Relaxed surfaces of Ru2NbSn (I4/mmm)

Miller indices refer to the conventional cell with roughly a = 4.4 Å, c = 6.8 Å. A slab's termination, or an adsorbate's site, needn't be the most stable one. Unless it was free, the lattice is the bulk crystal's, which may come from another functional.

A (112) slab (7 Nb, 14 Ru and 7 Sn atoms), relaxed in r2SCAN:
28
Lattice="4.6132 0 0 0 6.0802 0 0 0 28.4995" pbc="T T F"
Sn 0.388 3.04 7.116
Nb 0.408 0 7.542
Ru 2.686 1.558 7.584
Ru 2.686 4.522 7.584
Nb 2.73 3.04 9.606
Sn 2.724 0 9.723
Ru 0.403 1.528 9.651
Ru 0.403 4.552 9.651
Ru 2.82 1.521 11.945
Ru 2.82 4.559 11.945
Nb 0.564 0 11.997
Sn 0.534 3.04 11.955
Sn 3.216 0 14.25
Ru 0.909 1.524 14.25
Nb 3.216 3.04 14.25
Ru 0.909 4.557 14.25
Nb 1.254 0 16.502
Sn 1.285 3.04 16.545
Ru 3.612 1.521 16.554
Ru 3.612 4.559 16.554
Sn 3.708 0 18.777
Ru 1.416 1.528 18.849
Ru 1.416 4.552 18.849
Nb 3.702 3.04 18.894
Ru 3.746 1.558 20.916
Ru 3.746 4.522 20.916
Nb 1.411 0 20.957
Sn 1.431 3.04 21.383

A (213) slab (14 Nb, 28 Ru and 14 Sn atoms), relaxed in r2SCAN:
56
Lattice="9.2264 0 0 2.0034 9.4026 0 0 0 25.1304" pbc="T T F"
Nb 0.631 0.03 7.748
Sn 9.743 3.126 7.841
Sn 5.145 2.884 7.972
Ru 7.616 1.543 8.061
Ru 2.687 1.56 8.081
Ru 7.363 4.342 8.714
Ru 2.85 4.366 8.7
Nb 5.062 5.726 8.969
Nb 9.705 5.778 9.011
Ru 2.685 7.398 9.306
Sn 5.107 8.671 9.283
Sn 9.465 8.705 9.369
Ru 7.315 7.208 9.459
Ru 0.597 0.902 10.019
Ru 5.204 0.891 10.04
Nb 2.883 2.356 10.336
Nb 7.494 2.351 10.313
Ru 5.125 3.847 10.738
Ru 9.748 3.841 10.748
Sn 2.78 5.314 11.154
Sn 7.422 5.269 11.197
Ru 5.033 6.775 11.429
Ru 9.697 6.785 11.436
Nb 7.299 8.279 11.725
Nb 2.714 8.288 11.767
Ru 2.921 0.323 12.1
Ru 7.582 0.339 12.09
Sn 5.224 1.811 12.527
Sn 0.602 1.862 12.604
Ru 7.47 3.335 13.041
Ru 2.905 3.351 13.03
Nb 5.115 4.788 13.363
Nb 9.756 4.797 13.406
Ru 2.796 6.301 13.701
Ru 7.358 6.291 13.694
Sn 9.634 7.807 13.934
Sn 5.049 7.763 13.976
Ru 2.704 9.229 14.393
Ru 7.307 9.235 14.382
Nb 2.943 1.317 14.795
Nb 7.558 1.323 14.818
Ru 0.622 2.783 15.091
Ru 5.229 2.771 15.112
Ru 9.741 5.868 15.672
Sn 2.722 4.405 15.848
Sn 7.591 4.371 15.762
Ru 5.144 5.678 15.824
Nb 7.351 7.298 16.12
Nb 2.767 7.35 16.161
Ru 4.98 8.71 16.43
Ru 9.693 8.734 16.416
Ru 3.139 2.114 17.049
Ru 7.437 2.13 17.069
Sn 0.681 0.789 17.158
Sn 5.31 0.548 17.289
Nb 5.195 3.644 17.383

A (102) slab (8 Nb, 16 Ru and 8 Sn atoms), relaxed in r2SCAN:
32
Lattice="4.2994 0 0 0 11.0497 0 0 0 24.2305" pbc="T T F"
Sn 0 2.439 7.356
Nb 0 8.214 7.64
Ru 0 5.093 7.723
Ru 0 10.82 7.69
Sn 2.15 6.269 8.566
Nb 2.15 0.791 8.725
Ru 2.15 9.006 8.757
Ru 2.15 3.381 8.866
Nb 0 4.503 10.027
Ru 0 7.339 10.07
Ru 0 1.792 10.228
Sn 0 10.113 10.183
Ru 2.15 5.546 11.348
Nb 2.15 8.246 11.406
Ru 2.15 0.029 11.505
Sn 2.15 2.801 11.486
Sn 0 6.422 12.745
Ru 0 9.194 12.725
Nb 0 0.977 12.824
Ru 0 3.677 12.882
Ru 2.15 7.43 14.003
Sn 2.15 10.16 14.047
Ru 2.15 1.883 14.16
Nb 2.15 4.72 14.203
Ru 0 5.842 15.364
Ru 0 0.217 15.474
Nb 0 8.431 15.505
Sn 0 2.953 15.664
Ru 2.15 4.13 16.507
Ru 2.15 9.453 16.541
Nb 2.15 1.009 16.591
Sn 2.15 6.784 16.874

A (114) slab (14 Nb, 28 Ru and 14 Sn atoms), relaxed in r2SCAN:
56
Lattice="7.6322 0 0 2.7884 11.1541 0 0 0 25.3276" pbc="T T F"
Sn 6.374 2.802 7.742
Ru 4.951 0.57 7.794
Ru 3.729 3.104 7.84
Sn 3.471 8.13 8.119
Nb 4.7 5.32 8.408
Nb 9.932 10.984 8.387
Ru 0.836 1.972 9.166
Ru 7.143 4.86 9.24
Ru 5.917 7.537 9.241
Ru 4.77 10.319 9.19
Sn 2.08 4.35 9.453
Sn 7.392 9.722 9.46
Nb 3.404 1.453 9.676
Nb 8.588 7.055 9.697
Ru 5.961 0.923 10.469
Ru 4.699 3.705 10.477
Ru 3.453 6.465 10.498
Ru 9.911 9.288 10.489
Nb 7.239 3.15 11.137
Nb 4.843 8.721 11.184
Sn 0.868 0.361 11.281
Sn 6.027 5.953 11.341
Ru 2.195 2.643 11.843
Ru 8.629 5.427 11.883
Ru 7.439 8.2 11.893
Ru 6.237 10.939 11.864
Sn 4.71 2.042 12.643
Nb 3.521 4.844 12.664
Sn 2.333 7.645 12.685
Nb 8.732 10.421 12.664
Ru 7.236 1.487 13.434
Ru 6.046 4.26 13.444
Ru 4.848 7.044 13.485
Ru 3.594 9.902 13.464
Sn 1.015 3.734 13.986
Sn 6.174 9.326 14.047
Nb 2.199 0.966 14.143
Nb 7.436 6.537 14.191
Ru 4.763 0.399 14.838
Ru 3.59 3.222 14.829
Ru 2.344 5.982 14.85
Ru 8.713 8.765 14.859
Nb 6.086 2.632 15.631
Nb 3.638 8.234 15.652
Sn 4.963 5.337 15.874
Sn 10.072 11.119 15.868
Ru 1.126 2.15 16.087
Ru 7.532 4.827 16.087
Ru 5.061 10.522 16.137
Ru 6.207 7.715 16.162
Nb 2.342 4.367 16.919
Nb 7.532 9.857 16.94
Sn 3.572 1.557 17.209
Ru 3.314 6.583 17.487
Ru 9.724 9.117 17.534
Sn 8.301 6.885 17.586
